Relaxed structures: LaAl0.25Sc0.75O3/PbHfO3 on NdScO3(001)

Each layer is strained to the substrate's lattice, and an alloy is one ordered cell. In a superlattice, the layers' middles were held while the interfaces relaxed.

Bulk LaAl0.25Sc0.75O3, strained in its (001) plane, started from a⁻a⁻c⁺ tilts (LaAl0.25Sc0.75O3), relaxed in r2SCAN:
{"group": "P-1", "cell": {"a": 5.683, "b": 5.683, "c": 7.947, "alpha": 90.03, "beta": 90.09, "gamma": 90.0}, "sites": [["Al", "1a", 0, 0, 0], ["La", "2i", 0.0062, 0.4636, 0.2441], ["La", "2i", 0.4934, 0.9679, 0.2441], ["O", "2i", 0.0841, 0.9797, 0.7629], ["O", "2i", 0.1994, 0.6996, 0.4547], ["O", "2i", 0.2118, 0.7308, 0.0432], ["O", "2i", 0.2659, 0.2116, 0.044], ["O", "2i", 0.2997, 0.1986, 0.4516], ["O", "2i", 0.4112, 0.4748, 0.7513], ["Sc", "1b", 0, 0, 0.5], ["Sc", "1e", 0.5, 0.5, 0], ["Sc", "1h", 0.5, 0.5, 0.5]]}

Bulk LaAl0.25Sc0.75O3, strained in its (001) plane, started from a⁻a⁻c⁻ tilts (LaAl0.25Sc0.75O3), relaxed in r2SCAN:
{"group": "P-1", "cell": {"a": 5.683, "b": 5.683, "c": 7.947, "alpha": 90.03, "beta": 90.09, "gamma": 90.0}, "sites": [["Al", "1a", 0, 0, 0], ["La", "2i", 0.0062, 0.4636, 0.2441], ["La", "2i", 0.4934, 0.9679, 0.2441], ["O", "2i", 0.0841, 0.9797, 0.7629], ["O", "2i", 0.1994, 0.6996, 0.4546], ["O", "2i", 0.2118, 0.7308, 0.0432], ["O", "2i", 0.2659, 0.2116, 0.044], ["O", "2i", 0.2996, 0.1987, 0.4515], ["O", "2i", 0.4111, 0.4747, 0.7513], ["Sc", "1b", 0, 0, 0.5], ["Sc", "1e", 0.5, 0.5, 0], ["Sc", "1h", 0.5, 0.5, 0.5]]}

A superlattice of the two layers (3 Al, 13 Hf, 11 La, 72 O, 13 Pb and 8 Sc atoms), relaxed in r2SCAN:
120
Lattice="5.683 0 0 0 5.683 0 0.0355 -0.1734 49.1883" pbc="T T T"
O 4.293 1.324 0.275
O 4.335 4.252 0.277
O 0.405 0.044 1.886
La 0.002 2.711 1.897
O 2.429 2.953 1.929
La 2.827 5.548 1.88
O 3.93 1.08 3.587
O 4.599 3.921 3.63
Sc 5.669 0.003 3.949
Sc 2.861 2.84 3.96
O 1.107 1.735 4.264
O 1.731 4.57 4.3
La 2.812 0.175 5.992
O 3.341 2.691 5.957
La 0.044 3.046 5.991
O 5.22 5.565 6.052
O 1.216 1.525 7.604
O 1.524 4.476 7.598
Al 0.013 -0.004 7.947
Sc 2.854 2.837 7.947
O 4.185 1.198 8.297
O 4.493 4.149 8.29
O 0.494 0.11 9.832
La 5.664 2.629 9.887
O 2.353 2.979 9.923
La 2.895 5.495 9.887
O 3.999 1.122 11.536
O 4.569 3.969 11.56
Sc 0.019 -0.007 11.921
Sc 2.861 2.835 11.921
O 1.153 1.701 12.281
O 1.723 4.547 12.306
O 3.369 2.69 13.918
La 2.826 0.175 13.954
La 0.058 3.041 13.955
O 5.228 5.56 14.01
O 1.228 1.522 15.546
O 1.534 4.47 15.543
Al 0.02 -0.004 15.886
Sc 2.868 2.828 15.893
O 4.196 1.194 16.232
O 4.499 4.149 16.231
O 0.497 0.1 17.759
La 5.678 2.641 17.834
La 2.9 5.481 17.823
O 2.382 2.969 17.868
O 4.023 1.15 19.434
O 4.562 3.974 19.533
Sc 0.031 0.005 19.817
Sc 2.861 2.807 19.874
O 1.089 1.759 20.147
O 1.687 4.507 20.161
Pb 2.845 0.067 21.8
La 0.061 3.066 21.825
O 3.333 2.815 21.944
O 5.346 5.552 21.934
O 1.154 1.721 23.684
O 1.647 4.46 23.661
Hf 5.693 0.037 23.973
Hf 2.899 2.841 23.969
O 4.582 3.978 24.162
O 4.032 1.162 24.271
Pb 2.843 -0.051 26.137
Pb 0.07 2.892 26.064
O 2.596 2.895 26.076
O 0.318 5.562 26.078
O 4.572 1.649 28.022
O 4.017 4.497 28.043
Hf 0.046 -0.038 28.169
Hf 2.865 2.797 28.166
O 1.765 1.068 28.275
O 1.158 3.92 28.349
Pb 2.938 -0.058 30.284
O 5.505 -0.049 30.271
O 3.087 2.773 30.27
Pb 5.654 2.784 30.28
O 1.155 1.647 32.257
O 1.757 4.489 32.257
Hf 0.035 -0.074 32.368
Hf 2.877 2.767 32.368
O 3.997 1.046 32.478
O 4.599 3.888 32.478
O 0.24 -0.087 34.47
Pb 2.817 -0.087 34.47
Pb 0.096 2.755 34.47
O 2.672 2.755 34.47
O 4.599 1.622 36.463
O 3.997 4.464 36.463
Hf 0.035 -0.099 36.573
Hf 2.877 2.743 36.573
O 1.757 1.021 36.683
O 1.155 3.863 36.683
Pb 2.937 -0.111 38.675
O 5.514 -0.111 38.675
O 3.082 2.73 38.675
Pb 5.658 2.73 38.675
O 1.754 4.44 40.634
O 1.158 1.598 40.718
Hf 0.036 -0.116 40.806
Hf 2.876 2.719 40.778
O 4.007 1.009 40.909
O 4.604 3.838 40.884
Pb 0.084 2.795 42.878
O 2.66 2.832 42.888
O 0.252 5.418 42.926
Pb 2.802 5.494 42.923
O 4.585 1.563 44.853
O 3.976 4.433 44.901
Hf 2.888 2.677 44.976
Hf 5.698 -0.124 45.088
O 1.757 0.967 45.127
O 1.154 3.818 45.202
O 3.117 2.761 47.054
Pb 2.92 5.428 47.097
Pb 0.073 2.855 47.167
O 5.448 5.417 47.189
O 1.414 1.172 49.023
O 1.398 4.105 48.975
Hf 2.864 2.6 49.08
Al 0.064 5.483 49.158
